Relaxed point defects in Ca2Bi2O5 (P-1)

Each is one defect in a periodic cell, named by the atoms that it adds and removes. Nearby atoms may have rearranged, and its site needn't be the most stable one. Unless it was free, the lattice is the bulk crystal's, which may come from another functional.

One O vacancy (Bi12Ca12O29, charge +2), loosely relaxed in r2SCAN:
53
Lattice="10.1114 0.036 0.0249 -0.625 10.1455 0.0053 -4.7661 -3.4597 8.722" pbc="T T T"
Bi 2.537 5.546 0.039
O 6.132 9.3 0.045
Ca 8.459 0.772 0.329
O 7.584 6.6 0.372
O 3.188 8.146 0.645
O 8.726 3.932 0.701
O 0.4 0.727 1.204
Ca 5.247 1.031 1.385
Ca -0.445 6.234 1.404
Ca 1.935 2.375 1.545
Bi 6.19 7.943 1.634
O 1.811 5.138 1.959
O 0.686 8.15 1.992
O 7.313 1.458 2.354
O 4.106 2.753 2.415
O 7.949 8.715 2.463
Bi 2.838 8.334 2.692
O 5.524 -0.73 2.893
Bi 0.361 -0.379 2.947
Ca -1.662 3.323 2.943
O 2.687 0.141 3.008
Bi 4.565 4.695 2.97
O -0.826 5.416 3.576
O 6.549 4.546 3.672
O 1.013 2.579 3.818
Bi 7.048 0.386 4.155
Ca 1.279 4.928 4.212
Ca 3.4 1.797 4.476
Bi -2.32 6.427 4.602
O 3.788 4.379 4.95
O -1.852 2.286 5.034
O 5.495 1.37 5.186
Bi 0.148 2.067 5.678
O 2.122 6.548 5.734
Ca 6.343 3.473 5.789
Bi 4.247 6.808 5.825
O -0.721 7.458 5.871
Bi 2.071 -1.548 6.022
O 0.578 3.985 6.332
O -2.704 5.385 6.418
O 2.81 1.32 6.711
O 4.099 -1.577 6.905
Ca 2.676 4.372 7.21
Bi -0.971 -1.15 7.258
Ca 5.114 0.556 7.362
Ca -0.597 5.606 7.449
O 4.356 5.864 7.627
O 1.211 -1.333 7.989
O -4.066 2.744 8.031
O -2.803 0.037 8.2
Ca -3.655 5.787 8.596
O -1.404 -2.58 8.654
Bi 2.129 1.144 8.694

One O vacancy (Bi12Ca12O29), loosely relaxed in r2SCAN:
53
Lattice="10.1114 0.036 0.0249 -0.625 10.1455 0.0053 -4.7661 -3.4597 8.722" pbc="T T T"
O 6.177 9.268 0.042
Bi 2.548 5.564 0.069
Ca 8.409 0.871 0.226
O 7.557 6.602 0.343
O 3.18 8.096 0.643
O 8.725 3.986 0.722
O 0.338 0.732 1.196
Ca 5.279 1.143 1.252
Ca -0.471 6.24 1.411
Ca 1.98 2.263 1.578
Bi 6.192 7.891 1.601
O 1.875 5.315 2.029
O 0.658 8.181 1.962
O 7.337 1.462 2.337
O 4.123 2.76 2.403
O 7.928 8.604 2.535
Bi 2.816 8.367 2.688
O 5.485 -0.672 2.813
Bi 0.307 -0.378 2.933
Ca -1.613 3.297 2.95
O 2.619 0.167 2.998
Bi 4.549 4.678 3.065
O -0.791 5.378 3.559
O 6.559 4.491 3.693
O 0.96 2.609 3.773
Bi 7.03 0.347 4.101
Ca 1.307 4.953 4.245
Ca 3.416 1.778 4.49
Bi -2.283 6.389 4.645
O 3.755 4.132 4.954
O -1.839 2.28 5.056
O 5.512 1.355 5.18
Bi 0.164 2.059 5.674
O 2.214 6.592 5.729
Ca 6.347 3.441 5.797
Bi 4.432 7.084 5.85
O -0.672 7.355 5.91
Bi 1.908 -1.633 6.113
O 0.607 3.986 6.342
O -2.615 5.265 6.437
O 2.834 1.369 6.723
O 4.168 -1.441 6.815
Bi -1.713 -1.281 7.009
Ca 2.751 4.436 7.154
Ca 5.085 0.605 7.363
Ca -0.571 5.595 7.485
O 4.417 5.942 7.562
O -4.056 2.782 8.056
O 1.705 -1.423 8.175
O -2.981 0.084 8.374
Ca -3.64 5.811 8.559
O -1.429 -2.573 8.689
Bi 2.105 1.079 8.666

One O vacancy (Bi12Ca12O29, charge +1, atomic moments summing to 0.7 μB), loosely relaxed in r2SCAN:
53
Lattice="10.1114 0.036 0.0249 -0.625 10.1455 0.0053 -4.7661 -3.4597 8.722" pbc="T T T"
O 6.183 9.251 0.041
Bi 2.561 5.604 0.069
Ca 8.421 0.856 0.232
O 7.565 6.576 0.402
O 3.165 8.091 0.638
O 8.757 3.959 0.714
O 0.362 0.735 1.183
Ca 5.287 1.134 1.258
Ca -0.449 6.223 1.416
Ca 1.959 2.329 1.568
Bi 6.198 7.903 1.623
O 1.862 5.213 1.997
O 0.664 8.169 1.988
O 7.33 1.478 2.339
O 4.127 2.753 2.404
O 7.922 8.64 2.553
Bi 2.833 8.389 2.689
O 5.48 -0.655 2.807
Bi 0.317 -0.367 2.928
O 2.631 0.177 2.987
Ca -1.614 3.3 2.953
Bi 4.572 4.681 3.008
O -0.784 5.383 3.578
O 6.579 4.544 3.689
O 0.985 2.589 3.8
Bi 7.019 0.371 4.103
Ca 1.317 4.925 4.239
Ca 3.412 1.795 4.479
Bi -2.271 6.412 4.618
O 3.786 4.231 4.937
O -1.837 2.276 5.056
O 5.504 1.388 5.177
Bi 0.162 2.049 5.682
O 2.182 6.556 5.714
Ca 6.353 3.468 5.794
Bi 4.292 6.904 5.804
O -0.625 7.39 5.924
Bi 1.959 -1.614 6.098
O 0.61 3.967 6.345
O -2.638 5.339 6.436
O 2.836 1.4 6.735
O 4.226 -1.509 6.79
Bi -1.541 -1.238 7.05
Ca 2.744 4.339 7.201
Ca 5.095 0.6 7.347
Ca -0.557 5.592 7.478
O 4.393 5.893 7.58
O 1.688 -1.414 8.146
O -4.046 2.796 8.056
O -2.895 0.086 8.28
Ca -3.652 5.775 8.588
O -1.432 -2.555 8.665
Bi 2.128 1.064 8.686

One O vacancy (Bi12Ca12O29, charge +2), loosely relaxed in HSE06:
53
Lattice="10.1114 0.036 0.0249 -0.625 10.1455 0.0053 -4.7661 -3.4597 8.722" pbc="T T T"
Bi 2.53 5.524 0.062
O 6.13 9.288 0.055
Ca 8.461 0.742 0.344
O 7.577 6.614 0.366
O 3.179 8.162 0.649
O 8.71 3.955 0.695
O 0.403 0.723 1.215
Ca 5.253 1.047 1.384
Ca -0.444 6.236 1.391
Ca 1.936 2.369 1.555
Bi 6.208 7.955 1.647
O 1.79 5.124 1.962
O 0.689 8.151 1.997
O 7.302 1.473 2.349
O 4.112 2.764 2.415
O 7.95 8.764 2.442
Bi 2.848 8.352 2.681
O 5.528 -0.713 2.882
Bi 0.378 -0.388 2.947
Ca -1.689 3.335 2.934
O 2.687 0.136 3.012
Bi 4.565 4.692 2.988
O -0.842 5.42 3.575
O 6.537 4.55 3.69
O 1.016 2.575 3.829
Bi 7.054 0.391 4.131
Ca 1.264 4.916 4.211
Ca 3.415 1.795 4.472
Bi -2.32 6.409 4.623
O 3.782 4.37 4.937
O -1.841 2.29 5.014
O 5.511 1.36 5.181
Bi 0.141 2.073 5.664
O 2.115 6.548 5.724
Ca 6.358 3.456 5.791
Bi 4.226 6.824 5.827
O -0.737 7.454 5.887
Bi 2.055 -1.563 6.034
O 0.576 3.977 6.331
O -2.684 5.365 6.416
O 2.83 1.331 6.707
O 4.075 -1.588 6.904
Ca 2.676 4.377 7.201
Bi -0.967 -1.153 7.26
Ca 5.122 0.544 7.366
Ca -0.592 5.59 7.464
O 4.365 5.861 7.605
O 1.195 -1.327 7.981
O -4.048 2.73 8.031
O -2.785 0.037 8.216
Ca -3.653 5.79 8.598
O -1.398 -2.565 8.651
Bi 2.138 1.175 8.667

One O vacancy (Bi12Ca12O29, charge +1, atomic moments summing to 0.7 μB), loosely relaxed in HSE06:
53
Lattice="10.1114 0.036 0.0249 -0.625 10.1455 0.0053 -4.7661 -3.4597 8.722" pbc="T T T"
O 6.181 9.242 0.042
Bi 2.552 5.574 0.092
Ca 8.422 0.848 0.231
O 7.558 6.59 0.398
O 3.15 8.101 0.641
O 8.746 3.977 0.709
O 0.353 0.726 1.198
Ca 5.293 1.155 1.258
Ca -0.45 6.227 1.408
Ca 1.958 2.31 1.575
Bi 6.21 7.917 1.629
O 1.839 5.201 1.999
O 0.668 8.169 1.988
O 7.325 1.491 2.341
O 4.129 2.767 2.4
O 7.924 8.674 2.532
Bi 2.841 8.405 2.68
O 5.48 -0.639 2.797
Bi 0.335 -0.38 2.929
Ca -1.637 3.317 2.949
O 2.63 0.171 2.995
Bi 4.573 4.681 3.028
O -0.801 5.393 3.576
O 6.566 4.548 3.707
O 0.986 2.588 3.806
Bi 7.01 0.375 4.081
Ca 1.296 4.919 4.237
Ca 3.428 1.799 4.473
Bi -2.26 6.397 4.652
O 3.773 4.234 4.929
O -1.825 2.278 5.04
O 5.517 1.383 5.176
Bi 0.163 2.054 5.667
O 2.185 6.561 5.707
Ca 6.375 3.456 5.794
Bi 4.287 6.922 5.806
O -0.625 7.382 5.941
Bi 1.942 -1.624 6.107
O 0.605 3.961 6.343
O -2.627 5.324 6.436
O 2.862 1.413 6.731
O 4.216 -1.515 6.78
Bi -1.54 -1.245 7.064
Ca 2.738 4.346 7.194
Ca 5.104 0.576 7.35
Ca -0.562 5.575 7.485
O 4.395 5.89 7.557
O 1.691 -1.414 8.143
O -4.031 2.773 8.054
O -2.878 0.071 8.286
Ca -3.661 5.776 8.584
O -1.434 -2.549 8.666
Bi 2.144 1.092 8.662

One O vacancy (Bi12Ca12O29), loosely relaxed in HSE06:
53
Lattice="10.1114 0.036 0.0249 -0.625 10.1455 0.0053 -4.7661 -3.4597 8.722" pbc="T T T"
O 6.18 9.261 0.042
Bi 2.537 5.526 0.091
Ca 8.411 0.867 0.233
O 7.55 6.615 0.34
O 3.167 8.102 0.645
O 8.71 4.002 0.72
O 0.331 0.725 1.215
Ca 5.283 1.166 1.243
Ca -0.469 6.244 1.404
Ca 1.98 2.251 1.578
Bi 6.207 7.907 1.604
O 1.85 5.296 2.03
O 0.664 8.18 1.968
O 7.328 1.477 2.342
O 4.124 2.77 2.401
O 7.929 8.637 2.518
Bi 2.83 8.381 2.676
O 5.487 -0.654 2.801
Bi 0.324 -0.391 2.934
O 2.62 0.161 3.007
Ca -1.636 3.315 2.951
Bi 4.548 4.677 3.078
O -0.81 5.389 3.557
O 6.544 4.497 3.711
O 0.964 2.607 3.779
Bi 7.022 0.353 4.082
Ca 1.286 4.948 4.244
Ca 3.431 1.783 4.486
Bi -2.275 6.384 4.676
O 3.752 4.137 4.947
O -1.826 2.28 5.04
O 5.525 1.35 5.181
Bi 0.168 2.065 5.66
O 2.218 6.602 5.715
Ca 6.371 3.428 5.795
Bi 4.399 7.086 5.848
O -0.662 7.331 5.919
Bi 1.883 -1.642 6.124
O 0.604 3.983 6.339
O -2.608 5.255 6.436
O 2.858 1.38 6.718
O 4.164 -1.45 6.812
Bi -1.704 -1.284 7.019
Ca 2.747 4.444 7.148
Ca 5.09 0.585 7.37
Ca -0.576 5.58 7.494
O 4.422 5.947 7.548
O -4.041 2.761 8.054
O 1.711 -1.426 8.169
O -2.972 0.069 8.372
Bi 2.117 1.104 8.639
Ca -3.641 5.82 8.561
O -1.43 -2.569 8.689

Na in place of one Ca atom (Bi12Ca11NaO30, charge -1), loosely relaxed in r2SCAN:
54
Lattice="10.1114 0.036 0.0249 -0.625 10.1455 0.0053 -4.7661 -3.4597 8.722" pbc="T T T"
Bi 2.55 5.626 0.102
O 6.176 9.282 0.056
Ca 8.394 0.892 0.232
O 7.57 6.602 0.318
O 3.162 8.15 0.623
O 8.746 3.947 0.691
O 0.331 0.747 1.165
Ca 5.268 1.091 1.303
Ca -0.468 6.262 1.415
Na 1.985 2.264 1.57
Bi 6.201 7.892 1.604
O 0.647 8.212 1.937
O 1.846 5.469 2.052
O 7.346 1.45 2.328
O 4.152 2.725 2.399
O 7.94 8.586 2.528
Bi 2.78 8.301 2.667
O 5.497 -0.719 2.845
Bi 0.337 -0.304 2.914
Ca -1.594 3.273 2.954
Bi 4.55 4.634 3.039
O 2.621 0.086 3.078
O -0.801 5.372 3.553
O 6.552 4.44 3.67
O 0.946 2.551 3.891
Bi 7.032 0.323 4.117
Ca 1.292 4.916 4.236
Ca 3.376 1.781 4.448
Bi -2.31 6.399 4.632
O 3.746 4.135 4.943
O -1.851 2.282 5.082
O 5.495 1.331 5.173
O 2.119 6.546 5.734
Bi 0.136 2.08 5.764
Ca 6.321 3.433 5.794
Bi 4.44 7.093 5.826
O -0.739 7.411 5.865
Bi 1.925 -1.654 6.07
O -3.197 -1.888 6.24
O 0.586 4.015 6.374
O -2.626 5.264 6.416
O 2.828 1.351 6.692
O 4.083 -1.484 6.815
Ca 2.737 4.474 7.144
Bi -1.469 -1.153 7.181
Ca 5.182 0.486 7.341
Ca -0.59 5.665 7.474
O 4.412 5.957 7.543
O -4.064 2.754 8.045
O 1.562 -1.411 8.122
O -2.844 0.133 8.37
O -1.342 -2.637 8.614
Bi 2.142 1.079 8.642
Ca -3.663 5.897 8.552

Na in place of one Ca atom (Bi12Ca11NaO30, charge +1), loosely relaxed in r2SCAN:
54
Lattice="10.1114 0.036 0.0249 -0.625 10.1455 0.0053 -4.7661 -3.4597 8.722" pbc="T T T"
Bi 2.482 5.589 0.021
Ca 8.442 0.941 0.203
O 6.293 9.235 0.208
O 7.49 6.574 0.339
O 3.163 8.165 0.605
O 8.687 3.927 0.705
O 0.388 0.801 1.141
Ca 5.286 1.096 1.31
Na 2.008 2.401 1.432
Ca -0.563 6.335 1.451
Bi 6.028 7.74 1.646
O 0.604 8.274 1.929
O 1.898 5.372 2.03
O 7.364 1.438 2.337
O 4.198 2.76 2.406
Bi 2.733 8.249 2.647
O 5.481 -0.756 2.846
Bi 0.489 -0.122 2.948
Ca -1.57 3.263 2.95
Bi 4.462 4.708 2.992
O 7.733 7.796 3.044
O 2.631 0.107 3.082
O -0.802 5.37 3.566
O 6.541 4.85 3.779
O 0.886 2.463 3.885
Bi 6.978 0.35 4.13
Ca 1.299 4.925 4.27
Ca 3.343 1.833 4.447
Bi -2.242 6.4 4.665
O 3.671 4.202 4.896
O 5.46 1.398 5.148
O -1.914 2.331 5.069
Bi 4.379 6.994 5.72
O -2.901 -2.282 5.819
Bi 0.057 2.126 5.798
Ca 6.284 3.493 5.785
O 2.118 6.562 5.794
O -0.706 7.419 5.752
Bi 2.049 -1.565 6.035
O 0.608 4.046 6.364
O -2.518 5.251 6.394
O 4.202 -1.473 6.739
O 2.769 1.266 6.69
Bi -1.423 -1.22 7.037
Ca 2.736 4.48 7.214
Ca 5.072 0.603 7.345
Ca -0.49 5.719 7.496
O 4.46 5.949 7.487
O -4.134 2.792 8.046
O 1.602 -1.48 8.077
O -2.89 0.093 8.141
O -1.304 -2.616 8.545
Ca -3.639 5.917 8.526
Bi 2.081 1.052 8.658

Na in place of one Ca atom (Bi12Ca11NaO30, charge +3), loosely relaxed in r2SCAN:
54
Lattice="10.1114 0.036 0.0249 -0.625 10.1455 0.0053 -4.7661 -3.4597 8.722" pbc="T T T"
Bi 2.634 5.728 0.038
Ca 8.41 0.927 0.196
O 6.197 9.213 0.245
O 7.374 6.502 0.363
O 8.651 3.642 0.619
O 3.158 8.281 0.641
O 0.309 0.687 1.212
Ca 5.276 0.917 1.308
Na -0.582 6.287 1.317
Ca 2.013 2.167 1.528
Bi 5.981 7.699 1.671
O 0.562 8.146 1.986
O 2.376 5.542 2.163
O 7.408 1.282 2.433
O 4.141 2.594 2.426
Bi 2.628 8.189 2.665
Ca -1.503 3.229 2.913
Bi 4.538 4.584 2.919
Bi 0.355 -0.345 2.99
O 5.54 -0.747 3.058
O 2.498 0.104 3.091
O 7.584 7.955 3.163
O -0.676 5.33 3.474
O 6.717 4.743 3.706
O 0.917 2.555 3.823
Bi 6.858 0.405 4.249
Ca 1.382 4.949 4.227
Ca 3.329 1.777 4.509
Bi -2.132 6.31 4.481
O 3.796 4.216 4.885
O -1.975 2.033 5.024
O 5.411 1.426 5.271
O 2.171 6.607 5.679
Bi 4.318 6.97 5.747
O -0.886 7.52 5.711
O -3.035 -1.036 5.797
Bi 0.145 2.118 5.755
Ca 6.232 3.551 5.792
Bi 2.078 -1.475 6.084
O 0.527 4.089 6.322
O -2.718 5.478 6.323
O 2.544 1.146 6.652
O 4.166 -1.466 6.766
Bi -1.277 -1.01 7.139
Ca 2.655 4.48 7.29
Ca 5.281 0.485 7.432
Ca -0.589 5.796 7.451
O 4.36 5.965 7.533
O -3.976 2.851 8.029
O 1.488 -1.654 8.075
O -1.512 -2.536 8.543
O -2.727 0.17 8.469
Ca -3.743 5.771 8.566
Bi 2.069 0.975 8.718

Na in place of one Ca atom (Bi12Ca11NaO30, atomic moments summing to 0.9 μB), loosely relaxed in r2SCAN:
54
Lattice="10.1114 0.036 0.0249 -0.625 10.1455 0.0053 -4.7661 -3.4597 8.722" pbc="T T T"
Bi 2.494 5.606 0.054
O 6.251 9.258 0.147
Ca 8.421 0.938 0.205
O 7.52 6.584 0.316
O 3.149 8.145 0.6
O 8.706 3.939 0.702
O 0.341 0.73 1.175
Ca 5.287 1.082 1.31
Ca -0.525 6.289 1.432
Na 1.949 2.339 1.518
Bi 6.114 7.792 1.632
O 0.628 8.223 1.923
O 1.819 5.432 2.019
O 7.368 1.419 2.339
O 4.153 2.717 2.396
Bi 2.76 8.254 2.647
O 7.88 8.15 2.809
O 5.484 -0.743 2.854
Bi 0.408 -0.269 2.948
Ca -1.606 3.279 2.957
Bi 4.51 4.648 3.003
O 2.59 0.045 3.148
O -0.795 5.381 3.559
O 6.539 4.574 3.668
O 0.909 2.524 3.891
Bi 6.997 0.334 4.142
Ca 1.306 4.917 4.247
Ca 3.34 1.802 4.442
Bi -2.253 6.441 4.644
O 3.715 4.165 4.918
O -1.888 2.308 5.082
O 5.468 1.372 5.15
O 2.136 6.569 5.74
Bi 0.093 2.116 5.78
Ca 6.296 3.473 5.779
Bi 4.419 7.047 5.771
O -0.706 7.429 5.829
O -3.013 -2.089 6.044
Bi 1.994 -1.605 6.068
O 0.597 4.044 6.369
O -2.58 5.268 6.41
O 2.795 1.301 6.694
O 4.162 -1.467 6.767
Bi -1.44 -1.158 7.146
Ca 2.739 4.476 7.174
Ca 5.097 0.58 7.336
Ca -0.541 5.693 7.497
O 4.427 5.963 7.517
O -4.116 2.782 8.03
O 1.595 -1.446 8.115
O -2.906 0.107 8.254
Ca -3.653 5.91 8.532
O -1.321 -2.627 8.597
Bi 2.101 1.061 8.651

Na in place of one Ca atom (Bi12Ca11NaO30, charge +2, atomic moments summing to 0.9 μB), loosely relaxed in r2SCAN:
54
Lattice="10.1114 0.036 0.0249 -0.625 10.1455 0.0053 -4.7661 -3.4597 8.722" pbc="T T T"
Bi 2.668 5.683 0.058
O 6.122 9.27 0.137
Ca 8.347 0.958 0.223
O 7.523 6.619 0.52
O 8.722 3.748 0.597
O 3.156 8.153 0.663
O 0.231 0.771 1.266
Ca 5.183 1 1.255
Na -0.437 6.176 1.39
Ca 1.983 2.2 1.528
Bi 6.154 7.946 1.729
O 0.554 8.168 2.011
O 2.337 5.385 2.156
O 7.197 1.45 2.338
O 4.107 2.693 2.376
Bi 2.668 8.275 2.695
O 2.641 0.165 2.905
Ca -1.562 3.211 2.895
O 7.628 8.992 2.942
O 5.458 -0.742 2.951
Bi 0.356 -0.308 3.007
Bi 4.575 4.593 3.008
O -0.761 5.245 3.602
O 6.606 4.403 3.654
O 1.063 2.521 3.86
Bi 6.97 0.318 4.093
Ca 1.327 4.908 4.249
Ca 3.403 1.758 4.469
Bi -2.246 6.327 4.574
O -1.853 1.865 4.929
O 3.813 4.169 4.927
O 5.493 1.307 5.186
O -3.048 -1.119 5.728
O 2.154 6.55 5.718
Bi 0.282 2.035 5.762
Ca 6.34 3.401 5.773
Bi 4.302 7.016 5.802
O -0.734 7.426 5.881
Bi 1.917 -1.637 6.071
O 0.586 3.998 6.354
O -2.641 5.252 6.38
O 2.611 1.576 6.702
O 4.097 -1.469 6.791
Bi -1.326 -1.043 7.101
Ca 2.74 4.365 7.244
Ca 5.32 0.435 7.361
Ca -0.609 5.625 7.443
O 4.354 5.976 7.569
O -3.948 2.779 8.042
O 1.483 -1.448 8.103
O -2.739 0.141 8.43
O -1.574 -2.557 8.522
Ca -3.731 5.705 8.553
Bi 2.147 1.091 8.733

One interstitial F atom (Bi12Ca12FO30, charge +1), loosely relaxed in r2SCAN:
55
Lattice="10.1114 0.036 0.0249 -0.625 10.1455 0.0053 -4.7661 -3.4597 8.722" pbc="T T T"
Bi 2.505 5.611 0.028
Ca 8.45 0.755 0.137
O 6.343 9.117 0.196
O 7.5 6.546 0.422
O 3.182 8.083 0.649
O 8.77 3.95 0.666
O 0.36 0.615 1.138
Ca 5.388 1.269 1.426
Ca 1.852 2.306 1.496
Ca -0.569 6.202 1.457
Bi 6.115 7.729 1.73
O 1.908 5.202 2.019
O 0.613 8.119 1.954
O 7.596 1.122 2.355
O 3.881 2.671 2.392
F 6.38 3.612 2.391
Bi 2.805 8.333 2.693
Ca -1.537 3.114 2.842
O 5.43 -0.674 2.856
Bi 0.333 -0.405 2.933
Bi 4.361 4.63 2.912
O 2.485 0.087 3.107
O 7.808 7.907 3.108
O -0.967 5.286 3.586
O 0.784 2.564 3.738
Bi 6.994 0.295 4.214
Ca 1.225 4.96 4.294
O 6.045 5.498 4.336
Ca 3.316 1.8 4.479
O 3.543 4.184 4.813
Bi -2.261 6.423 4.773
O -1.962 2.329 5.031
O 5.463 1.469 5.097
Bi 0.037 2.1 5.674
Bi 4.411 6.943 5.687
Ca 6.282 3.575 5.798
O -0.704 7.437 5.813
O -2.882 -2.304 5.949
O 2.067 6.518 5.902
Bi 2.105 -1.591 6.107
O 0.602 3.977 6.353
O -2.375 5.2 6.495
O 2.845 1.353 6.693
O 4.21 -1.497 6.822
Bi -1.391 -1.23 7.118
Ca 2.755 4.356 7.189
Ca 5.077 0.603 7.299
O 4.526 5.802 7.401
Ca -0.397 5.698 7.567
O 1.603 -1.531 8.136
O -4.107 2.805 8.056
O -2.915 0.065 8.219
Ca -3.599 5.764 8.513
O -1.366 -2.578 8.695
Bi 2.118 1.041 8.657

One interstitial F atom (Bi12Ca12FO30, atomic moments summing to 0.9 μB), loosely relaxed in r2SCAN:
55
Lattice="10.1114 0.036 0.0249 -0.625 10.1455 0.0053 -4.7661 -3.4597 8.722" pbc="T T T"
Bi 2.499 5.742 0.037
O 6.17 9.239 0.024
Ca 8.397 0.825 0.245
F 4.874 4.939 0.407
O 7.529 6.495 0.394
O 3.168 8.22 0.642
O 8.963 3.903 0.747
O 0.342 0.777 1.197
Ca 5.248 1.164 1.328
Ca -0.451 6.253 1.431
Ca 1.939 2.369 1.596
Bi 6.163 7.881 1.6
O 0.666 8.214 1.934
O 1.839 5.38 2.001
O 7.339 1.498 2.311
O 7.938 8.624 2.435
O 4.085 2.776 2.452
Bi 2.806 8.392 2.694
O 5.496 -0.669 2.82
Bi 0.308 -0.361 2.914
O 2.611 0.185 3.017
Ca -1.6 3.303 3
Bi 4.528 4.708 3.073
O 6.56 4.504 3.649
O -0.796 5.411 3.594
O 0.94 2.616 3.796
Bi 7.059 0.335 4.081
Ca 1.304 4.964 4.248
Ca 3.432 1.796 4.489
Bi -2.326 6.407 4.651
O 3.809 4.112 5.022
O -1.84 2.288 5.093
O 5.531 1.325 5.151
Bi 0.164 2.079 5.704
O 2.105 6.574 5.73
Ca 6.276 3.457 5.776
Bi 4.417 7.112 5.858
O -0.748 7.424 5.944
Bi 1.91 -1.639 6.042
O -3.243 -1.814 6.276
O 0.633 3.994 6.341
O -2.637 5.278 6.43
O 2.89 1.4 6.705
O 4.036 -1.47 6.849
Bi -1.467 -1.113 7.149
Ca 2.801 4.369 7.17
Ca 5.272 0.455 7.288
Ca -0.553 5.607 7.449
O 4.389 5.977 7.579
O -4.204 2.781 8.007
O 1.552 -1.361 8.137
O -2.812 0.184 8.384
Ca -3.656 5.908 8.539
Bi 2.317 0.961 8.646
O -1.445 -2.476 8.712

One interstitial F atom (Bi24Ca24FO60, charge -1), relaxed in r2SCAN:
109
Lattice="-5.3453 3.4237 -8.7469 5.3912 -6.6858 -8.7273 -9.4864 -10.1815 -0.0302" pbc="T T T"
F -4.566 -7.999 -16.747
O -9.118 -12.712 -16.31
Ca -7.484 -11.152 -15.913
Bi -3.225 -5.646 -15.892
O -5.347 -10.661 -15.081
O -1.48 -4.845 -15.003
Bi 0.349 -3.666 -14.557
O -6.791 -13.265 -14.536
Bi -4.939 -8.746 -14.373
O -2.892 -8.977 -13.862
O -8.449 -10.857 -13.705
Bi -3.023 -3.012 -13.412
Ca -8.162 -8.506 -13.287
Ca -6.011 -11.682 -13.001
Bi -1.649 -7.047 -12.839
O -5.604 -9.436 -12.417
O -1.761 -1.009 -12.416
O -3.912 -12.167 -12.337
O -4.51 -1.984 -12.313
Bi -9.247 -11.378 -11.814
O -7.307 -6.9 -11.821
Ca -3.172 -10.028 -11.735
Bi -5.002 -6.317 -11.666
Ca -3.687 0.102 -11.699
O -10.2 -6.057 -11.641
O -0.091 -6.033 -11.555
Bi -8.166 -4.988 -11.456
Bi 1.982 -4.961 -11.41
O -8.818 -9.455 -11.165
O -3.192 -5.045 -11.205
O -12.027 -8.209 -11.066
O -1.974 -8.172 -11.053
O -6.637 -12.204 -10.807
O -7.109 -1.794 -10.783
O -5.355 -14.978 -10.682
O -6.015 -4.755 -10.686
Ca -6.643 -9.041 -10.35
Bi -1.393 -4.43 -10.318
Ca -4.312 -12.96 -10.167
Ca -4.79 -2.847 -10.161
Ca -9.964 -7.799 -10.043
Ca 0.107 -7.843 -10.026
O -5.053 -7.441 -9.941
O -3.577 -10.667 -9.48
O -8.556 -4.934 -9.421
O 1.601 -4.766 -9.359
O -3.926 -0.49 -9.414
O -2.217 -13.326 -9.129
Ca -13.082 -7.632 -8.97
O -2.717 -3.127 -9.047
Bi -7.331 -12.45 -8.855
Ca -3.004 -7.573 -8.939
Bi -1.635 -11.212 -8.755
O -11.522 -5.851 -8.797
O -1.419 -5.816 -8.778
Bi -7.775 -2.266 -8.841
O -7.996 -7.71 -8.741
O 2.077 -7.692 -8.709
Ca -6.456 -5.928 -8.567
Bi -2.084 -1.067 -8.635
O -6.699 -10.388 -8.454
Ca 3.659 -5.918 -8.53
O -7.211 -0.204 -8.372
O -5.481 -13.02 -8.088
O -11.009 -8.761 -8.143
O -0.958 -8.672 -8.134
O -5.869 -2.803 -8.048
O -4.403 -6.011 -7.548
Ca 0.55 -5.686 -7.46
Ca -9.574 -5.618 -7.453
Ca -4.607 -10.654 -7.361
Ca -5.115 -0.536 -7.337
Bi -8.023 -9.072 -7.189
Ca -2.77 -4.466 -7.151
O -2.286 -11.566 -6.795
O -3.453 -8.716 -6.816
O -4.04 1.453 -6.802
O -2.795 -1.364 -6.694
O -7.487 -5.308 -6.47
O 2.609 -5.298 -6.45
O -0.604 -4.024 -6.369
O -6.254 -8.401 -6.291
Bi -11.379 -8.523 -6.089
Bi -1.292 -8.532 -6.083
O -9.323 -7.457 -5.965
O 0.74 -7.429 -5.885
Ca -5.728 -13.611 -5.812
Bi -4.429 -7.145 -5.827
Ca -6.339 -3.438 -5.804
O -2.124 -6.591 -5.743
Bi -0.167 -2.105 -5.71
O -4.907 -11.518 -5.207
O -5.508 -1.347 -5.173
O -7.662 -12.506 -5.093
O -3.751 -4.149 -4.96
Bi -7.771 -6.453 -4.684
Ca -3.407 -1.805 -4.497
Ca -1.264 -4.986 -4.257
Bi -6.42 -10.502 -4.113
O -0.988 -2.615 -3.833
O -6.548 -4.47 -3.7
Bi -4.547 -4.683 -3.067
O -2.599 -0.222 -2.991
Bi -9.783 -9.871 -2.95
O -7.897 -8.677 -2.565
O -4.11 -2.766 -2.419
Bi -6.207 -7.902 -1.606
Ca -1.944 -2.391 -1.602
O -0.304 -0.833 -1.202

One interstitial Zn atom (Bi12Ca12O30Zn, charge +2), loosely relaxed in r2SCAN:
55
Lattice="10.1114 0.036 0.0249 -0.625 10.1455 0.0053 -4.7661 -3.4597 8.722" pbc="T T T"
Bi 6.959 4.551 0.102
Bi 2.59 5.687 0.056
Ca 8.445 0.749 0.315
O 7.656 6.622 0.346
O 2.933 8.183 0.543
O 8.846 4.025 0.793
O 0.485 0.689 1.111
Ca 5.34 1.181 1.255
Ca -0.387 6.196 1.37
Ca 2.044 2.319 1.489
Bi 6.266 7.961 1.575
O 1.89 5.255 1.985
O 7.938 8.953 2.289
O 7.38 1.549 2.35
O 4.13 2.75 2.403
O 0.589 8.021 2.536
Bi 2.901 8.392 2.635
O 5.537 -0.625 2.745
Bi 0.35 -0.187 2.967
O 2.644 0.158 2.972
Ca -1.553 3.326 3.017
Bi 4.583 4.665 3.023
O 6.582 4.437 3.677
O -0.69 5.495 3.66
O 0.943 2.453 3.793
Bi 7.068 0.358 4.066
Ca 1.479 4.669 4.187
Zn 0.329 7.124 4.24
Ca 3.467 1.741 4.46
Bi -2.511 6.355 4.633
O 3.736 4.126 4.915
O -1.824 2.268 5.096
O 5.519 1.294 5.194
O 1.971 6.835 5.361
Bi 0.144 2.053 5.75
Bi 4.348 7.085 5.732
O -0.851 7.446 5.739
Ca 6.335 3.376 5.786
Bi 2.148 -1.169 6.219
O -3.141 -2.226 6.308
O 0.665 3.988 6.294
O -2.61 5.206 6.362
O 4.16 -1.463 6.843
O 2.828 1.14 6.776
Bi -1.483 -1.142 7.02
Ca 2.769 4.387 7.174
Ca 5.206 0.549 7.395
Ca -0.562 5.646 7.378
O 4.301 5.981 7.46
O -4.051 2.755 8.035
O 1.714 -1.292 8.227
O -2.799 0.133 8.291
Ca -3.654 6.048 8.301
O -1.313 -2.48 8.604
O 1.369 5.8 8.67
